Relaxed structures from a DFT study of an As dangling bond (backed by one Al, one Ga and one In) near the interface of Al2O3 on As-terminated In0.5Ga0.5As(001)

They can include metastable forms and reference structures, such as a clean host or a free molecule. Learned potentials proposed many of the starting structures, and made any amorphous part.

A reaction's end (Al58As56Ga24H4In24O81, charge +1, net moment 1 μB), relaxed in r2SCAN:
247
Lattice="11.849 0 0 0 11.7451 0 -0.5169 -0.4714 31.2563" pbc="T T T"
As 0.92 0.729 0.232
As 4.138 4.716 0.221
As 7.953 2.069 0.252
As 8.121 7.747 0.267
As 10.656 4.85 0.419
H 5.249 5.738 0.412
As 0.68 6.514 0.517
As 3.468 9.353 0.644
As 9.607 9.706 0.646
In 11.81 2.761 1.564
In 5.799 8.731 1.555
Ga 2.653 11.473 1.606
In 5.729 2.944 1.691
Ga 8.53 0.009 1.754
Ga 2.63 5.722 1.92
Ga 9.01 5.949 1.872
In 11.698 8.624 1.895
As 4.111 1.309 3.014
As 10.092 1.394 3.115
As 7.395 4.423 3.117
As 4.195 7.202 3.188
As 7.261 10.178 3.214
As 1.423 4.117 3.303
As 1.406 10.141 3.313
As 10.144 7.297 3.523
Ga 8.699 2.839 4.577
In 5.666 11.674 4.638
Ga 2.859 2.731 4.674
In 5.725 5.728 4.691
Ga 2.819 8.646 4.678
In 11.598 11.63 4.667
In 11.729 5.651 4.776
Ga 8.66 8.763 4.769
As 1.436 1.301 6.126
As 7.328 1.373 6.082
As 4.142 10.158 6.144
As 4.18 4.212 6.163
As 10.032 4.237 6.16
As 1.466 7.19 6.169
As 7.298 7.235 6.162
As 10.049 10.193 6.204
Ga 8.68 -0.073 7.591
In 5.772 2.785 7.644
In 11.689 2.784 7.585
Ga 2.809 5.707 7.595
Ga 8.683 5.761 7.594
In 5.732 8.708 7.64
In 11.675 8.665 7.605
Ga 2.777 11.594 7.612
As 4.153 1.308 9.098
As 10.069 1.345 9.059
As 1.426 4.268 9.059
As 7.337 4.306 9.095
As 4.148 7.181 9.067
As 10.052 7.211 9.08
As 1.421 10.137 9.084
As 7.35 10.191 9.079
In 11.665 -0.124 10.519
Ga 2.783 2.801 10.519
Ga 8.734 2.837 10.5
In 11.64 5.704 10.516
Ga 2.783 8.635 10.51
Ga 8.702 8.717 10.539
In 5.779 -0.118 10.586
In 5.716 5.746 10.578
As 1.364 1.396 11.988
As 7.398 1.412 12.009
As 4.144 4.221 12.047
As 10.081 4.228 12.03
As 1.382 7.18 11.962
As 7.308 7.257 12.015
As 4.174 10.088 11.966
As 10.106 10.164 12.025
Ga 2.781 -0.132 13.28
Ga 8.83 0.012 13.443
Ga 2.685 5.679 13.412
Ga 8.673 5.73 13.382
In 5.835 2.841 13.549
In -0.168 8.639 13.476
In -0.205 2.792 13.596
In 5.699 8.66 13.566
As 4.142 1.259 14.753
As 1.482 10.198 14.785
As 7.546 10.187 14.807
As 4.027 7.08 14.893
As 9.999 7.141 14.866
As 7.381 4.399 15.028
As 1.337 4.334 15.066
As 10.126 1.322 15.19
H 6.837 11.085 15.796
Ga 2.796 2.713 16.226
Ga 2.853 8.758 16.245
Ga 8.889 8.778 16.335
Ga 8.602 2.836 16.523
In 5.634 5.763 16.497
In 11.482 5.769 16.514
In -0.037 11.445 16.529
In 4.721 0.093 17.039
As 0.774 7.934 17.512
As 6.664 7.998 17.492
As 2.096 0.809 17.712
As 4.568 3.625 17.659
As 6.948 1.546 17.797
As 4.623 9.384 17.924
As 10.717 9.482 17.96
As 9.957 4.474 18.256
H 1.141 7.672 18.958
Al 3.035 3.949 19.424
O 9.564 -0.171 19.642
O 1.424 4.659 19.744
O 6.876 5.915 19.819
O -0.005 1.968 19.919
Al -0.158 3.763 19.859
Al 6.926 7.86 19.913
Al 8.632 5.718 19.978
Al 1.58 1.086 20.062
Al 7.423 1.776 20.174
O 6.942 9.641 20.172
O 4.548 0.336 20.288
O 8.779 7.501 20.382
Al 10.371 1.092 20.454
O 9.098 2.368 20.51
O 2.784 2.468 20.527
O 3.832 5.163 20.547
Al 8.343 10.706 20.463
Al 5.671 10.842 20.695
O 6.035 2.791 20.754
Al 4.469 1.92 20.853
Al 5.476 5.764 20.878
O 7.148 0.192 20.972
Al 2.14 5.843 21.031
O 5.463 7.535 21.087
O 1.179 -0.117 21.239
O 2.646 7.52 21.402
O 11.154 3.864 21.587
O 8.742 4.979 21.61
O 0.391 6.398 21.582
Al 9.856 8.264 21.642
O -0.289 8.906 21.821
O 9.16 9.908 21.819
Al 9.323 3.337 22.018
Al 4.145 8.331 22.018
O 4.751 10.05 22.042
O 10.509 0.773 22.233
Al 0.674 10.418 22.344
O 6.231 5.147 22.407
Al 1.091 7.864 22.374
O 4.353 2.665 22.539
Al 6.156 3.35 22.486
O 1.988 4.791 22.511
Al 0.177 5.008 22.626
O 7.782 2.586 22.657
Al 2.715 3.276 22.908
Al 7.92 5.917 22.93
O 9.289 7.185 22.972
O 1.954 9.411 23.015
Al 9.739 10.871 23.185
Al 11.409 1.861 23.332
O 1.243 2.441 23.345
Al 4.795 10.985 23.61
O 5.886 0.768 23.728
O 10.098 3.017 23.673
O 4.109 7.724 23.719
O 11.418 10.754 23.781
O 8.484 0.044 23.993
Al 7.474 1.492 24.011
O 3.537 0.519 24.146
O 1.232 7.32 24.078
O 7.095 7.091 24.213
O 6.091 3.169 24.323
O 11.445 5.183 24.317
O 8.304 4.87 24.394
O 6.149 10.039 24.388
Al 4.637 1.94 24.471
O 9.07 9.462 24.49
Al 8.819 7.74 24.61
Al 2.586 8.579 24.564
O 3.224 3.318 24.683
Al 5.404 7.198 24.789
Al 9.955 4.308 24.908
O 3.776 9.968 24.861
O -0.06 1.39 25.014
Al 7.74 10.471 24.966
Al 6.68 4.627 25.133
Al 1.488 2.368 25.267
O 5.124 5.497 25.29
Al 0.806 6.119 25.317
Al -0.146 -0.305 25.388
Al 3.02 -0.306 25.694
O 7.891 1.661 25.806
Al 3.615 4.639 25.859
O 2.456 5.893 25.943
O 9.577 6.983 25.945
O 1.348 10.729 25.921
Al 5.343 9.854 26.009
O 2.453 1.289 26.312
O 4.943 1.961 26.283
O 0.948 3.659 26.281
O 5.345 8.096 26.323
O 2.239 8.431 26.321
O 9.85 3.456 26.449
O 10.303 0.018 26.476
Al 9.529 1.66 26.596
O 7.141 10.257 26.602
Al 6.559 2.315 26.787
O 6.817 4.08 26.773
O 0.289 6.719 26.904
O 4.425 11.107 26.892
Al 10.575 7.55 27.255
O 11.145 9.247 27.266
Al 1.137 9.547 27.342
O 3.515 3.852 27.478
Al 2.134 6.974 27.486
Al 3.497 2.031 27.566
Al 1.093 3.649 28.013
Al 10.63 10.819 27.995
Al 5.207 7.611 28.056
O 3.834 6.514 28.243
Al 9.69 3.697 28.306
Al 7.707 10.004 28.271
O 9.384 1.918 28.367
O 6.905 2.007 28.448
Al 6.756 4.839 28.369
O 6.59 6.575 28.437
O 8.425 8.447 28.363
O 0.472 11.128 28.368
O 1.858 2.128 28.645
O 11.343 4.093 28.712
O 1.674 5.293 28.715
O 1.771 8.439 28.663
O 9.06 11.103 28.738
Al 4.756 11.206 28.662
O 8.466 4.902 28.773
O 10.344 6.746 28.844
O 4.702 9.148 28.79
O 4.46 1.327 28.919
Al 3.616 4.889 29.001
O 6.555 11.152 29.021
Al 8.445 6.849 29.11
Al 8.008 0.791 29.222
O 5.428 4.087 29.237
O 2.976 11.03 29.19
Al 1.552 0.449 29.362
Al -0.096 5.722 29.379
Al 3.056 9.267 29.591
Al 5.675 2.345 29.721
H 9.522 9.431 30.475

A reaction's end (Al58As56Ga24H4In24O81, charge +1, net moment 1 μB), relaxed in r2SCAN:
247
Lattice="11.849 0 0 0 11.7451 0 -0.5169 -0.4714 31.2563" pbc="T T T"
As 0.904 0.699 0.214
As 4.121 4.684 0.215
As 7.96 2.055 0.283
As 8.101 7.723 0.255
As 10.611 4.778 0.397
H 5.23 5.696 0.453
As 0.633 6.449 0.514
As 3.441 9.307 0.634
As 9.586 9.675 0.647
In 11.774 2.707 1.562
In 5.768 8.688 1.55
Ga 2.616 11.421 1.599
In 5.696 2.889 1.685
Ga 8.974 5.894 1.846
Ga 8.505 11.711 1.753
Ga 2.592 5.668 1.908
In 11.663 8.562 1.888
As 4.074 1.254 2.999
As 10.063 1.339 3.111
As 7.356 4.374 3.1
As 4.157 7.148 3.17
As 7.23 10.13 3.204
As 1.389 4.062 3.291
As 1.366 10.085 3.297
As 10.101 7.235 3.505
Ga 8.656 2.783 4.554
In 5.624 11.615 4.622
Ga 2.819 2.667 4.659
In 5.681 5.667 4.671
Ga 2.779 8.588 4.656
In 11.557 11.564 4.656
In 11.687 5.592 4.756
Ga 8.618 8.697 4.753
As 1.395 1.234 6.106
As 7.291 1.312 6.056
As 4.141 4.147 6.14
As 9.99 4.172 6.13
As 1.426 7.129 6.141
As 7.253 7.17 6.141
As 4.096 10.098 6.118
As 10.008 10.123 6.183
In 5.729 2.712 7.618
In 11.639 2.715 7.555
Ga 2.765 5.641 7.563
Ga 8.64 5.686 7.56
In 5.678 8.64 7.609
In 11.636 8.598 7.581
Ga 2.727 11.521 7.591
Ga 8.633 11.6 7.563
As 10.031 1.265 9.027
As 1.376 4.201 9.018
As 4.094 7.115 9.034
As 10.012 7.13 9.035
As 7.295 10.122 9.039
As 4.103 1.238 9.062
As 7.298 4.23 9.062
As 1.381 10.058 9.068
Ga 2.723 2.727 10.471
Ga 8.685 2.744 10.459
In 11.606 5.642 10.483
In 5.673 5.679 10.525
Ga 2.735 8.55 10.504
Ga 8.65 8.63 10.471
In 5.707 11.538 10.549
In 11.625 11.547 10.495
As 10.048 10.057 11.95
As 1.346 1.309 11.957
As 7.328 1.326 11.954
As 10.054 4.135 11.971
As 4.07 4.176 11.974
As 1.332 7.095 11.967
As 7.263 7.184 11.953
As 4.138 9.986 11.953
Ga 8.708 -0.166 13.346
Ga 8.643 5.649 13.275
Ga 2.751 11.515 13.267
In 5.704 2.752 13.441
Ga 2.651 5.595 13.421
In 11.623 2.717 13.542
In 11.62 8.584 13.45
In 5.712 8.593 13.557
As 4.136 1.137 14.754
As 9.907 7.07 14.804
As 1.376 10.178 14.773
As 7.268 4.369 14.891
As 3.971 7.05 14.88
As 7.395 10.205 14.86
As 10.077 1.15 15.019
As 1.392 4.13 15.074
Ga 8.318 2.502 16.005
Ga 2.841 8.816 16.215
In -0.243 5.789 16.292
Ga 8.751 8.705 16.281
Ga 2.788 2.405 16.37
In 5.646 11.473 16.387
In 5.548 5.7 16.482
In -0.128 11.413 16.605
As 0.731 7.941 17.47
As 6.575 7.928 17.508
As 4.558 3.535 17.654
As 2.081 0.498 17.75
As 6.897 1.692 17.761
As 4.629 9.528 17.828
As 10.588 9.386 17.906
H 9.394 3.648 18.053
As 10.206 4.868 18.443
H 1.014 7.536 18.903
Al 3.088 3.989 19.441
O 9.6 -0.086 19.637
O 1.497 4.722 19.793
O 0.025 2.05 19.921
O 6.931 5.939 19.861
Al 6.936 7.913 19.914
Al 1.589 1.095 20.027
Al -0.054 3.831 19.973
Al 8.668 5.82 20.098
O 6.971 9.697 20.141
Al 7.469 1.837 20.168
O 4.563 0.373 20.328
O 8.776 7.588 20.45
Al 8.382 10.758 20.431
Al 10.405 1.172 20.454
O 2.803 2.488 20.482
O 9.133 2.465 20.499
O 3.89 5.201 20.562
O 6.07 2.833 20.745
Al 5.7 10.892 20.681
Al 4.487 1.966 20.84
O 7.186 0.249 20.926
Al 5.525 5.806 20.907
Al 2.203 5.888 21.066
O 5.495 7.578 21.096
O 1.15 -0.045 21.265
O 2.682 7.571 21.415
O 0.433 6.428 21.606
O 11.227 3.874 21.685
O 8.802 5.035 21.688
Al 9.865 8.347 21.696
O -0.269 8.948 21.837
O 9.185 9.999 21.823
Al 4.184 8.377 22.03
O 4.796 10.088 22.045
Al 9.353 3.373 22.062
O 10.504 0.881 22.245
O 6.27 5.187 22.437
Al 1.116 7.911 22.382
Al 0.692 10.465 22.356
O 4.379 2.725 22.527
Al 6.18 3.386 22.486
O 2.049 4.855 22.556
O 7.807 2.622 22.659
Al 0.235 5.067 22.689
Al 2.763 3.336 22.957
Al 7.949 5.971 22.991
O 9.321 7.245 23.012
O 1.974 9.459 23.023
Al 9.76 10.992 23.167
Al 11.441 1.953 23.341
O 1.284 2.512 23.38
Al 4.825 11.033 23.608
O 5.911 0.816 23.729
O 10.102 3.069 23.73
O 4.138 7.765 23.73
O 11.428 10.823 23.772
O 8.5 0.112 24.01
Al 7.489 1.558 24.039
O 1.256 7.365 24.089
O 3.564 0.565 24.156
O 7.123 7.155 24.235
O 6.127 3.196 24.333
O 8.32 4.92 24.448
O -0.374 5.232 24.365
O 6.176 10.094 24.396
Al 4.67 1.974 24.496
O 9.098 9.524 24.506
Al 8.847 7.809 24.644
Al 2.613 8.627 24.569
O 3.28 3.356 24.713
Al 5.431 7.239 24.805
O 3.804 10.013 24.86
O -0.028 1.436 25.014
Al 9.976 4.364 24.959
Al 7.768 10.527 24.973
Al 6.696 4.65 25.163
Al 1.514 2.4 25.291
O 5.152 5.537 25.306
Al 0.83 6.185 25.347
Al -0.128 -0.257 25.386
Al 3.044 -0.27 25.699
O 7.912 1.703 25.838
Al 3.642 4.683 25.886
O 1.367 10.763 25.907
O 2.479 5.934 25.963
O 9.61 7.028 25.962
Al 5.37 9.898 26.013
O 2.481 1.32 26.331
O 4.977 1.981 26.304
O 0.987 3.688 26.309
O 5.363 8.142 26.335
O 2.266 8.471 26.325
O 10.335 0.073 26.49
O 9.873 3.501 26.493
Al 9.552 1.707 26.625
O 7.167 10.298 26.608
Al 6.583 2.34 26.83
O 6.82 4.104 26.801
O 0.314 6.768 26.939
O 4.44 11.134 26.906
Al 10.589 7.603 27.281
O 11.169 9.294 27.277
Al 1.161 9.589 27.34
O 3.553 3.885 27.498
Al 2.167 7.02 27.503
Al 3.526 2.062 27.584
Al 1.123 3.678 28.037
Al 10.666 10.87 28.006
Al 5.232 7.651 28.066
O 3.862 6.551 28.257
Al 7.742 10.036 28.271
O 9.41 1.947 28.399
Al 9.716 3.727 28.361
Al 6.775 4.873 28.39
O 6.614 6.611 28.43
O 8.459 8.475 28.357
O 0.516 11.17 28.358
O 6.934 2.047 28.491
O 1.891 2.159 28.668
O -0.472 4.13 28.729
O 1.707 5.33 28.726
O 1.796 8.483 28.665
O 9.092 11.131 28.749
Al 4.785 11.234 28.676
O 8.485 4.943 28.783
O 4.728 9.184 28.809
O 4.492 1.357 28.932
O 10.365 6.783 28.861
Al 3.641 4.924 29.019
O 6.586 11.18 29.025
Al 8.464 6.878 29.112
Al 8.033 0.814 29.248
O 3.011 11.065 29.223
O 5.454 4.128 29.27
Al 1.583 0.477 29.377
Al -0.059 5.767 29.364
Al 3.079 9.299 29.604
Al 5.69 2.381 29.755
H 9.502 9.411 30.477

A reaction's end (Al58As56Ga24H4In24O81, charge +1, net moment 1 μB), relaxed in r2SCAN:
247
Lattice="11.849 0 0 0 11.7451 0 -0.5169 -0.4714 31.2563" pbc="T T T"
As 0.921 0.716 0.238
As 4.134 4.703 0.222
As 7.953 2.06 0.26
As 8.126 7.735 0.272
As 10.656 4.834 0.423
H 5.247 5.721 0.412
As 0.68 6.5 0.524
As 3.474 9.34 0.644
As 9.615 9.692 0.642
In 11.812 2.748 1.565
In 5.805 8.716 1.551
Ga 2.657 11.456 1.606
Ga 8.534 -0.01 1.748
In 5.731 2.927 1.691
Ga 2.632 5.705 1.924
Ga 9.013 5.931 1.875
In 11.7 8.608 1.899
As 4.12 1.288 3.011
As 10.101 1.369 3.106
As 7.4 4.403 3.114
As 4.205 7.182 3.18
As 7.271 10.156 3.212
As 1.432 4.094 3.304
As 1.415 10.121 3.31
As 10.151 7.275 3.524
Ga 8.71 2.813 4.562
In 5.678 11.653 4.633
Ga 2.872 2.706 4.673
In 5.734 5.709 4.685
Ga 2.832 8.625 4.668
In 11.607 11.61 4.661
In 11.74 5.631 4.772
Ga 8.67 8.74 4.77
As 1.452 1.27 6.121
As 7.351 1.347 6.07
As 10.049 4.2 6.143
As 4.157 10.132 6.131
As 4.2 4.185 6.156
As 1.488 7.164 6.158
As 7.312 7.205 6.158
As 10.069 10.166 6.198
Ga 8.7 -0.099 7.581
In 5.804 2.762 7.632
In 11.71 2.758 7.576
Ga 2.83 5.68 7.584
Ga 8.703 5.717 7.571
In 11.704 8.641 7.594
In 5.746 8.684 7.627
Ga 2.795 11.561 7.604
As 1.453 4.239 9.048
As 10.085 7.157 9.04
As 4.185 1.279 9.07
As 10.096 1.316 9.051
As 7.366 4.275 9.094
As 4.171 7.15 9.055
As 1.454 10.097 9.085
As 7.369 10.164 9.059
In -0.152 -0.153 10.506
Ga 2.832 2.777 10.491
Ga 8.764 2.799 10.495
In 11.67 5.675 10.506
Ga 2.815 8.588 10.519
Ga 8.73 8.656 10.473
In 5.794 -0.148 10.569
In 5.746 5.727 10.568
As 1.439 1.357 11.95
As 10.137 10.068 11.945
As 7.416 1.375 11.995
As 4.178 4.205 12.034
As 10.114 4.199 12.027
As 1.414 7.125 11.976
As 7.346 7.24 11.987
As 4.229 10.03 11.961
Ga 2.836 -0.186 13.259
Ga 8.797 -0.161 13.33
Ga 2.725 5.633 13.444
Ga 8.737 5.752 13.354
In -0.089 2.797 13.535
In 5.844 2.81 13.537
In -0.129 8.618 13.464
In 5.809 8.668 13.589
As 4.201 1.194 14.749
As 1.503 10.189 14.773
As 10.368 1.005 14.887
As 4.045 7.116 14.879
As 10.028 7.148 14.865
As 7.503 10.275 14.911
As 7.38 4.458 14.973
As 1.443 4.22 15.133
H 9.418 1.88 15.788
Ga 2.932 8.849 16.248
Ga 2.823 2.445 16.345
Ga 8.862 8.77 16.341
In 5.738 -0.16 16.377
In -0.246 5.803 16.451
In 5.633 5.801 16.455
In 0.034 11.382 16.618
Ga 8.462 3.282 16.828
As 0.842 7.959 17.515
As 6.649 8 17.519
As 4.564 3.619 17.643
As 2.181 0.554 17.777
As 6.743 1.939 17.818
As 4.727 9.631 17.835
As 10.715 9.427 17.976
As 10.024 4.672 18.305
H 1.175 7.629 18.956
Al 3.036 3.938 19.453
O 9.516 -0.137 19.621
O 1.425 4.666 19.744
O 6.876 5.916 19.839
O -0.034 1.986 19.905
Al -0.156 3.775 19.879
Al 6.905 7.875 19.926
Al 1.548 1.071 20.04
Al 8.631 5.771 20.026
Al 7.376 1.826 20.201
O 6.924 9.649 20.19
O 4.475 0.338 20.373
Al 10.337 1.118 20.437
O 8.747 7.54 20.423
O 9.065 2.405 20.494
O 2.756 2.471 20.522
O 3.823 5.171 20.548
Al 8.311 10.73 20.46
Al 5.617 10.838 20.656
O 5.975 2.817 20.783
O 7.1 0.218 20.912
Al 4.42 1.918 20.911
Al 5.469 5.769 20.886
Al 2.127 5.855 21.032
O 5.439 7.539 21.084
O 1.125 -0.085 21.264
O 2.63 7.531 21.407
O 11.145 3.869 21.601
O 8.738 5.003 21.64
O 0.375 6.408 21.58
Al 9.829 8.302 21.671
O -0.312 8.92 21.839
O 9.143 9.952 21.82
Al 9.304 3.349 22.024
Al 4.131 8.333 22.026
O 4.738 10.042 22.043
O 10.462 0.814 22.227
O 6.215 5.167 22.426
Al 1.072 7.875 22.378
Al 0.652 10.431 22.355
Al 6.125 3.373 22.506
O 1.971 4.812 22.518
O 7.754 2.597 22.646
O 4.315 2.692 22.574
Al 0.159 5.028 22.636
Al 2.687 3.306 22.952
Al 7.905 5.94 22.955
O 9.276 7.21 22.994
O 1.931 9.422 23.023
Al 9.718 10.924 23.177
Al 11.384 1.882 23.335
O 1.218 2.466 23.37
Al 4.776 10.997 23.6
O 5.862 0.789 23.723
O 10.069 3.034 23.683
O 4.09 7.727 23.728
O 11.393 10.791 23.778
O 8.457 0.073 23.996
Al 7.445 1.519 24.02
O 1.215 7.327 24.081
O 3.516 0.53 24.151
O 7.08 7.113 24.227
O 6.082 3.177 24.338
O 11.427 5.196 24.327
O 8.284 4.886 24.414
O 6.132 10.064 24.39
Al 4.614 1.949 24.483
O 9.054 9.489 24.495
Al 8.803 7.769 24.628
Al 2.568 8.589 24.568
O 3.204 3.334 24.713
Al 5.388 7.208 24.798
Al 9.936 4.322 24.92
O 3.759 9.978 24.86
O -0.093 1.408 25.024
Al 7.723 10.494 24.969
Al 6.665 4.636 25.152
Al 1.457 2.378 25.288
O 5.111 5.507 25.304
Al 0.788 6.133 25.327
Al -0.17 -0.291 25.393
Al 3.001 -0.298 25.696
O 7.871 1.674 25.817
Al 3.6 4.654 25.88
O 1.326 10.739 25.918
O 2.438 5.905 25.953
O 9.56 7.002 25.957
Al 5.325 9.868 26.008
O 2.432 1.296 26.321
O 4.926 1.969 26.293
O 0.926 3.671 26.299
O 5.327 8.11 26.328
O 2.221 8.442 26.325
O 10.283 0.027 26.483
O 9.833 3.469 26.459
Al 9.514 1.671 26.602
O 7.125 10.267 26.605
Al 6.541 2.322 26.804
O 6.799 4.086 26.789
O 0.273 6.731 26.913
O 4.405 11.116 26.895
Al 10.558 7.563 27.268
O 11.13 9.258 27.275
Al 1.121 9.559 27.346
O 3.499 3.86 27.493
Al 2.118 6.986 27.494
Al 3.48 2.038 27.576
Al 1.079 3.659 28.029
Al 10.616 10.83 28.002
Al 5.195 7.621 28.06
O 3.821 6.523 28.248
Al 9.677 3.704 28.318
Al 7.694 10.011 28.272
O 9.37 1.926 28.373
Al 6.744 4.849 28.382
O 6.577 6.585 28.443
O 8.414 8.454 28.366
O 0.46 11.141 28.369
O 6.891 2.015 28.464
O 1.844 2.135 28.656
O 11.33 4.102 28.723
O 1.661 5.304 28.724
O 1.756 8.451 28.668
O 9.047 11.108 28.746
Al 4.743 11.212 28.665
O 8.454 4.912 28.782
O 4.69 9.158 28.793
O 4.447 1.334 28.926
O 10.332 6.756 28.856
Al 3.603 4.899 29.012
O 6.541 11.159 29.024
Al 8.434 6.857 29.117
Al 7.994 0.795 29.229
O 5.417 4.096 29.246
O 2.964 11.036 29.195
Al 1.542 0.454 29.368
Al -0.108 5.731 29.388
Al 3.045 9.274 29.594
Al 5.657 2.353 29.735
H 9.531 9.411 30.47

A reaction's end (Al58As56Ga24H4In24O81, charge +1, net moment 1 μB), relaxed in r2SCAN:
247
Lattice="11.849 0 0 0 11.7451 0 -0.5169 -0.4714 31.2563" pbc="T T T"
As 0.931 0.746 0.235
As 7.937 2.069 0.225
As 4.126 4.695 0.19
As 8.15 7.718 0.265
As 10.649 4.847 0.392
H 5.215 5.741 0.376
As 0.666 6.516 0.452
As 9.598 9.708 0.629
As 4.002 9.943 0.642
In 11.8 2.783 1.566
Ga 8.533 0.022 1.74
In 5.746 2.978 1.669
In 5.976 8.632 1.696
Ga 2.624 11.669 1.743
Ga 2.589 5.689 1.857
Ga 9.037 5.944 1.882
In 11.681 8.612 1.867
As 4.153 1.395 3.086
As 10.088 1.411 3.102
As 7.403 4.444 3.107
As 4.124 7.234 3.111
As 1.415 4.135 3.308
As 1.418 10.129 3.268
As 7.324 10.216 3.278
As 10.159 7.308 3.529
Ga 8.704 2.857 4.589
In 5.678 -0.058 4.684
Ga 2.864 2.792 4.721
In 5.732 5.783 4.652
Ga 2.821 8.682 4.693
In 11.615 11.652 4.65
In 11.735 5.67 4.8
Ga 8.708 8.786 4.817
As 1.441 1.32 6.124
As 7.346 1.397 6.093
As 10.035 4.249 6.166
As 4.197 4.282 6.16
As 1.477 7.216 6.171
As 7.298 7.263 6.158
As 4.142 10.173 6.158
As 10.095 10.221 6.222
Ga 8.698 -0.055 7.617
In 11.69 2.794 7.61
Ga 2.815 5.745 7.624
Ga 8.679 5.772 7.608
In 11.699 8.685 7.646
Ga 2.772 11.615 7.639
In 5.782 2.819 7.651
In 5.737 8.725 7.67
As 4.159 1.338 9.091
As 10.078 1.358 9.083
As 1.424 4.295 9.065
As 7.343 4.322 9.109
As 4.149 7.206 9.088
As 10.053 7.225 9.079
As 1.431 10.157 9.118
As 7.355 10.213 9.088
Ga 2.789 2.829 10.534
Ga 8.734 2.844 10.533
In 11.633 5.724 10.549
In 5.767 -0.103 10.609
In 11.664 -0.114 10.57
In 5.713 5.758 10.601
Ga 2.784 8.644 10.563
Ga 8.707 8.73 10.562
As 1.398 1.407 11.993
As 7.378 1.429 12.024
As 1.371 7.19 12.005
As 7.32 7.251 12.012
As 4.196 10.075 11.996
As 10.086 4.23 12.053
As 4.131 4.256 12.062
As 10.086 10.178 12.05
Ga 2.8 -0.137 13.306
Ga 8.666 5.731 13.412
Ga 8.767 -0.004 13.487
Ga 2.677 5.688 13.486
In -0.181 8.668 13.522
In -0.16 2.807 13.61
In 5.801 2.857 13.568
In 5.762 8.659 13.607
As 4.142 1.261 14.792
As 1.436 10.268 14.819
As 4.013 7.129 14.932
As 9.976 7.154 14.882
As 7.421 10.288 14.897
As 10.132 1.353 15.145
As 1.393 4.267 15.143
As 7.324 4.437 15.057
Ga 8.789 8.795 16.324
Ga 2.854 8.87 16.276
In 5.624 -0.193 16.372
Ga 2.783 2.538 16.409
Ga 8.701 2.941 16.465
In 11.528 5.794 16.494
In -0.087 -0.223 16.62
In 5.519 5.731 16.582
As 0.763 7.984 17.503
As 6.588 7.981 17.512
H 8.422 0.334 17.725
As 2.124 0.599 17.786
As 7.317 1.374 17.755
As 4.557 3.523 17.76
As 10.65 9.474 17.936
As 4.673 9.61 17.869
As 9.981 4.506 18.238
H 1.096 7.702 18.955
Al 2.993 3.955 19.437
O 9.585 -0.254 19.736
O 1.39 4.661 19.752
O 6.863 5.891 19.821
Al -0.18 3.737 19.855
Al 6.905 7.836 19.909
O -0.015 1.949 19.963
Al 8.62 5.702 19.963
Al 1.565 1.051 20.084
Al 7.451 1.74 20.182
O 6.923 9.605 20.195
O 4.494 0.351 20.315
O 8.762 7.476 20.395
Al 10.387 1.038 20.489
O 9.122 2.324 20.512
Al 8.312 10.661 20.517
O 3.804 5.158 20.565
Al 5.601 10.813 20.607
O 2.729 2.503 20.668
O 6.086 2.795 20.701
Al 4.488 1.964 20.756
O 7.104 0.163 20.938
Al 5.46 5.74 20.875
Al 2.112 5.838 21.044
O 5.438 7.506 21.088
O 1.143 -0.127 21.286
O 2.615 7.513 21.419
O 11.131 3.856 21.583
O 8.728 4.948 21.593
O 0.368 6.387 21.608
Al 9.839 8.236 21.651
O -0.314 8.888 21.85
O 9.118 9.86 21.875
Al 9.324 3.314 22.004
Al 4.127 8.309 22.012
O 4.714 10.027 22.008
O 10.488 0.722 22.27
O 6.228 5.123 22.405
Al 1.065 7.842 22.408
Al 0.652 10.394 22.37
O 4.407 2.642 22.499
Al 6.169 3.322 22.455
O 1.968 4.752 22.501
O 7.783 2.541 22.637
Al 0.167 4.978 22.624
Al 2.695 3.179 22.707
Al 7.916 5.891 22.908
O 9.282 7.151 22.98
O 1.919 9.384 23.054
Al 9.735 10.843 23.206
Al 11.4 1.826 23.329
O 1.23 2.398 23.298
Al 4.781 10.961 23.569
O 5.881 0.728 23.745
O 10.089 2.982 23.665
O 4.089 7.706 23.721
O 11.408 10.726 23.819
O 8.464 0.005 24
Al 7.466 1.461 23.999
O 3.522 0.495 24.112
O 1.22 7.281 24.114
O 7.086 7.049 24.221
O 6.106 3.137 24.309
O 11.431 5.153 24.314
Al 4.623 1.927 24.416
O 8.305 4.843 24.373
O 6.122 9.985 24.36
O 9.054 9.423 24.53
O 3.21 3.281 24.604
Al 8.806 7.702 24.614
Al 2.57 8.547 24.578
Al 5.391 7.173 24.773
Al 9.945 4.277 24.884
O 3.755 9.95 24.857
Al 7.706 10.429 24.946
O -0.052 1.396 25.02
Al 6.672 4.616 25.092
Al 1.519 2.382 25.192
O 5.111 5.468 25.261
Al 0.816 6.035 25.329
Al -0.135 -0.298 25.396
Al 3.008 -0.313 25.666
O 7.898 1.646 25.793
Al 3.601 4.596 25.788
O 2.484 5.888 25.943
O 9.564 6.947 25.954
Al 5.311 9.834 25.981
O 1.344 10.723 25.955
O 0.979 3.69 26.22
O 2.441 1.288 26.274
O 4.93 1.947 26.25
O 5.327 8.074 26.312
O 9.855 3.438 26.434
O 2.232 8.421 26.356
O 10.311 0.008 26.479
Al 9.53 1.644 26.577
O 7.099 10.249 26.587
Al 6.55 2.309 26.736
O 6.815 4.073 26.74
O 0.297 6.665 26.926
O 4.405 11.093 26.88
Al 10.588 7.522 27.226
O 11.146 9.217 27.275
O 3.51 3.833 27.436
Al 1.131 9.535 27.361
Al 3.498 2.015 27.514
Al 2.151 6.946 27.48
Al 1.098 3.638 27.96
Al 5.213 7.589 28.036
Al 10.609 10.793 27.983
Al 9.688 3.686 28.276
Al 6.754 4.811 28.337
O 3.838 6.505 28.259
Al 7.672 10.006 28.251
O 9.375 1.91 28.355
O 6.889 1.999 28.407
O 6.591 6.549 28.421
O 8.374 8.45 28.378
O 0.443 11.101 28.399
O 1.839 2.113 28.605
Al 4.744 11.211 28.637
O 11.346 4.088 28.666
O 1.688 5.268 28.69
O 1.763 8.407 28.709
O 9.037 11.094 28.718
O 8.46 4.883 28.755
O 10.321 6.741 28.82
O 4.696 9.118 28.786
O 4.435 1.317 28.897
Al 3.621 4.859 28.959
O 6.531 11.156 29.012
Al 8.428 6.833 29.063
Al 8 0.796 29.185
O 5.418 4.071 29.21
O 2.954 11.009 29.165
Al 1.539 0.448 29.337
Al -0.088 5.725 29.296
Al 3.062 9.252 29.558
Al 5.665 2.328 29.681
H 9.488 9.424 30.449
